Relaxed point defects in Cu3PSe2S2 (Pmn21)

Each is one defect in a periodic cell, named by the atoms that it adds and removes. Nearby atoms may have rearranged, and its site needn't be the most stable one. Unless it was free, the lattice is the bulk crystal's, which may come from another functional.

Mn in place of one Cu atom (Cu23MnP8S16Se16, charge -4, atomic moments summing to 2.2 μB), loosely relaxed in r2SCAN:
64
Lattice="7.3707 6.5095 -6.2376 7.3707 -6.5095 -6.2376 -7.3707 6.5095 -6.2376" pbc="T T T"
P 7.26 5.315 -15.594
Cu 3.728 5.24 -15.485
S 5.618 4.061 -15.003
S 9.019 4.255 -14.983
Se 3.67 7.559 -14.793
Cu 5.481 4.228 -12.75
Cu 1.854 10.744 -12.79
Cu 7.48 0.944 -12.658
Cu 9.171 4.282 -12.727
Cu 1.69 4.468 -12.715
P 11.034 1.224 -12.479
P 3.682 7.664 -12.526
P 3.712 1.161 -12.104
S 5.687 2.117 -11.968
S 9.26 2.165 -11.86
S 1.517 2.42 -11.869
S 1.955 8.676 -11.854
Se -0.202 5.523 -11.805
Se 3.644 5.548 -11.764
Se 7.316 5.409 -11.715
Se 0.077 11.855 -11.654
Se 11.313 -0.805 -11.625
Cu 5.618 2.329 -9.707
Se 3.504 1.282 -9.582
Cu 9.17 2.171 -9.594
Mn 1.617 2.877 -9.643
P -0.044 4.9 -9.624
Cu 1.74 8.65 -9.595
Cu 3.505 -1.149 -9.525
Cu -1.841 2.193 -9.539
Cu -1.716 8.393 -9.517
P 7.318 -1.163 -9.435
P 7.41 5.302 -9.449
Cu 3.836 5.565 -9.39
S 5.566 -2.129 -8.785
S 9.15 4.313 -8.798
S -1.923 4.352 -8.836
Se 0.133 7.068 -8.765
S 9.027 -2.172 -8.707
Se 7.288 0.948 -8.654
S 5.718 4.332 -8.736
Se 0.142 1.301 -8.557
Se 3.707 7.776 -8.516
Se -3.641 7.683 -8.33
S 2.518 4.264 -8.197
Cu -1.744 4.205 -6.598
Cu 5.371 -2.177 -6.54
Cu 5.729 4.136 -6.488
P 3.56 1.24 -6.426
Cu 7.192 -5.414 -6.176
Cu 0.048 1.221 -6.209
Cu 7.262 1.309 -6.23
Cu 2.163 4.269 -6.039
Se -3.601 5.378 -5.682
S 5.342 -4.239 -5.582
Se 3.588 -0.871 -5.57
S -1.999 2.16 -5.566
S 5.286 2.184 -5.508
Se 0.088 5.26 -5.457
S 1.954 2.143 -5.343
Cu -1.762 2.242 -3.321
Cu 3.605 -0.93 -3.165
Cu 1.889 2.167 -3.107
Se -0.008 0.861 -2.353

Mn in place of one Cu atom (Cu23MnP8S16Se16, charge -3, atomic moments summing to 3.1 μB), loosely relaxed in r2SCAN:
64
Lattice="7.3707 6.5095 -6.2376 7.3707 -6.5095 -6.2376 -7.3707 6.5095 -6.2376" pbc="T T T"
P 7.37 5.311 -15.818
Cu 3.765 5.373 -15.561
S 5.692 4.328 -14.87
S 9.047 4.326 -14.869
Se 3.736 7.642 -14.801
Cu 2.078 10.695 -12.841
Cu 1.835 4.324 -12.682
Cu 5.615 4.27 -12.616
Cu 9.124 4.269 -12.615
P 3.667 7.683 -12.555
Cu 7.366 1.022 -12.521
P 3.737 1.187 -12.523
P 10.999 1.187 -12.523
Cu -0.001 7.687 -12.47
S 5.491 2.135 -11.862
S 9.239 2.133 -11.865
Se 3.701 5.593 -11.81
S 1.971 8.716 -11.824
S 1.929 2.276 -11.745
Se 0 5.441 -11.639
Se 7.37 5.314 -11.455
Cu 5.52 2.121 -9.621
Cu 9.217 2.124 -9.625
Cu -1.852 8.795 -9.572
Cu 1.849 8.795 -9.573
Cu -1.694 2.21 -9.513
Cu 1.691 2.208 -9.518
P 7.369 -1.17 -9.398
P -0.002 5.339 -9.382
Cu -3.581 5.412 -9.44
Cu 3.575 5.406 -9.439
Cu 3.603 -1.138 -9.319
P 7.368 5.284 -8.971
S 5.357 4.208 -8.842
S 9.382 4.209 -8.842
S 5.626 -2.123 -8.694
S 9.112 -2.121 -8.693
Se 7.37 0.937 -8.653
S -1.719 4.338 -8.705
S 1.713 4.335 -8.705
Se -0.001 7.444 -8.682
Se 3.631 1.131 -8.56
Se -3.665 7.637 -8.557
Se 3.659 7.632 -8.559
Se -0.001 0.827 -8.527
Cu 5.289 4.185 -6.603
Cu -1.922 4.287 -6.458
Cu 1.909 4.284 -6.457
Mn 7.371 -5.3 -6.367
Cu 5.535 -2.186 -6.445
Se 7.369 5.294 -6.385
P 3.7 1.172 -6.316
Cu -0.004 0.98 -6.129
Se 3.668 -0.918 -5.573
S -1.989 2.172 -5.617
S 1.984 2.169 -5.618
S 5.398 2.206 -5.584
S 5.459 -4.228 -5.502
Se -3.711 5.595 -5.484
Se 3.702 5.59 -5.488
Se -0.005 5.293 -5.42
Cu -1.945 2.322 -3.378
Cu 1.938 2.325 -3.379
Se -0.002 1.174 -2.609

Mn in place of one Cu atom (Cu23MnP8S16Se16, charge -1, atomic moments summing to 4.5 μB), loosely relaxed in r2SCAN:
64
Lattice="7.3707 6.5095 -6.2376 7.3707 -6.5095 -6.2376 -7.3707 6.5095 -6.2376" pbc="T T T"
P 7.37 5.308 -15.778
Cu 3.744 5.387 -15.537
S 5.675 4.331 -14.875
S 9.064 4.33 -14.873
Se 3.686 7.662 -14.783
Cu 2.088 10.691 -12.814
Cu 1.861 4.318 -12.696
Cu 5.627 4.309 -12.616
Cu 9.114 4.31 -12.615
Cu 7.37 1.034 -12.526
P 3.765 1.161 -12.534
P 10.974 1.16 -12.534
Cu -0.001 7.631 -12.469
P 3.67 7.692 -12.538
S 5.464 2.167 -11.861
S 9.275 2.166 -11.863
S 2.09 2.253 -11.777
Se 3.703 5.605 -11.802
S 1.959 8.698 -11.82
Se -0.002 5.367 -11.653
Se 7.37 5.345 -11.407
Cu 5.549 2.149 -9.616
Cu 9.187 2.152 -9.618
Cu -1.849 8.79 -9.565
Cu 1.848 8.792 -9.567
Cu -1.749 2.19 -9.537
Cu 1.743 2.19 -9.54
P 7.369 -1.183 -9.411
P -0.002 5.326 -9.396
Cu 3.609 5.406 -9.416
Cu 3.623 -1.123 -9.3
P 7.368 5.319 -8.943
S 5.466 4.242 -8.822
S 9.272 4.243 -8.82
S 5.632 -2.15 -8.708
S 9.107 -2.151 -8.706
Se 7.369 0.91 -8.654
S -1.72 4.322 -8.72
S 1.715 4.321 -8.717
Se 0 7.423 -8.69
Se -0.002 0.866 -8.587
Se 3.678 1.152 -8.545
Se -3.672 7.643 -8.545
Se 3.668 7.641 -8.545
Cu 5.279 4.179 -6.578
Cu 5.507 -2.194 -6.46
Cu -1.91 4.289 -6.469
Cu 1.903 4.288 -6.466
Se 7.368 5.28 -6.406
Mn 7.368 -5.277 -6.308
P 3.697 1.182 -6.3
Cu -0.003 0.982 -6.174
Se 3.667 -0.904 -5.565
S -1.977 2.179 -5.63
S 1.974 2.178 -5.632
S 5.409 2.188 -5.58
S 5.277 -4.256 -5.536
Se -3.694 5.601 -5.482
Se 3.69 5.6 -5.482
Se -0.003 5.306 -5.423
Cu -1.943 2.312 -3.396
Cu 1.937 2.313 -3.397
Cu 3.756 -1.1 -3.178
Se -0.002 1.119 -2.628

Mn in place of one Cu atom (Cu23MnP8S16Se16, charge +1, atomic moments summing to 4.6 μB), loosely relaxed in r2SCAN:
64
Lattice="7.3707 6.5095 -6.2376 7.3707 -6.5095 -6.2376 -7.3707 6.5095 -6.2376" pbc="T T T"
P 7.372 5.297 -15.593
Cu 3.686 5.417 -15.583
S 5.641 4.308 -14.946
S 9.102 4.307 -14.944
Se 3.681 7.667 -14.766
Cu 1.863 4.326 -12.706
Cu 5.51 4.29 -12.695
Cu 9.234 4.292 -12.694
Cu 1.915 10.795 -12.717
Cu 7.372 1.08 -12.495
P 3.763 1.175 -12.536
P 10.98 1.176 -12.536
P 3.69 7.699 -12.524
Mn 0.002 1.125 -12.394
S 5.455 2.19 -11.832
S 9.288 2.191 -11.834
S 2.082 2.26 -11.791
Se 3.694 5.608 -11.773
S 1.967 8.698 -11.837
Se 0.001 5.36 -11.65
Se 7.371 5.361 -11.65
Se 0 11.733 -11.626
Cu -1.812 2.218 -9.555
Cu 1.813 2.22 -9.557
Cu 5.552 2.212 -9.579
Cu 9.19 2.214 -9.581
Cu -1.822 8.724 -9.59
Cu 1.822 8.725 -9.592
P 7.372 -1.183 -9.408
P 0.001 5.322 -9.401
P 7.372 5.274 -9.411
Cu -3.672 5.409 -9.365
Cu 3.675 5.409 -9.366
Cu 3.687 -1.092 -9.345
S 5.647 -2.179 -8.716
S 9.097 -2.18 -8.714
Se 7.372 0.906 -8.651
S -1.721 4.323 -8.711
S 1.724 4.324 -8.709
S 5.638 4.314 -8.723
S 9.106 4.314 -8.72
Se 0.001 7.415 -8.663
Se 0.002 0.9 -8.649
Se 3.69 1.158 -8.529
Se -3.675 7.66 -8.539
Se 3.674 7.659 -8.538
Cu 5.51 -2.186 -6.47
Cu -1.859 4.282 -6.464
Cu 1.86 4.283 -6.462
Cu 5.456 4.284 -6.482
P 3.683 1.19 -6.286
Cu 0.001 1.112 -6.224
Cu 7.372 1.104 -6.239
S 5.292 -4.25 -5.552
S -1.958 2.191 -5.595
S 1.96 2.191 -5.597
S 5.407 2.188 -5.598
Se 3.681 -0.902 -5.535
Se -3.668 5.606 -5.524
Se 3.671 5.606 -5.524
Se 0 5.347 -5.417
Cu -1.851 2.243 -3.347
Cu 1.849 2.244 -3.349
Se 0 0.903 -2.491
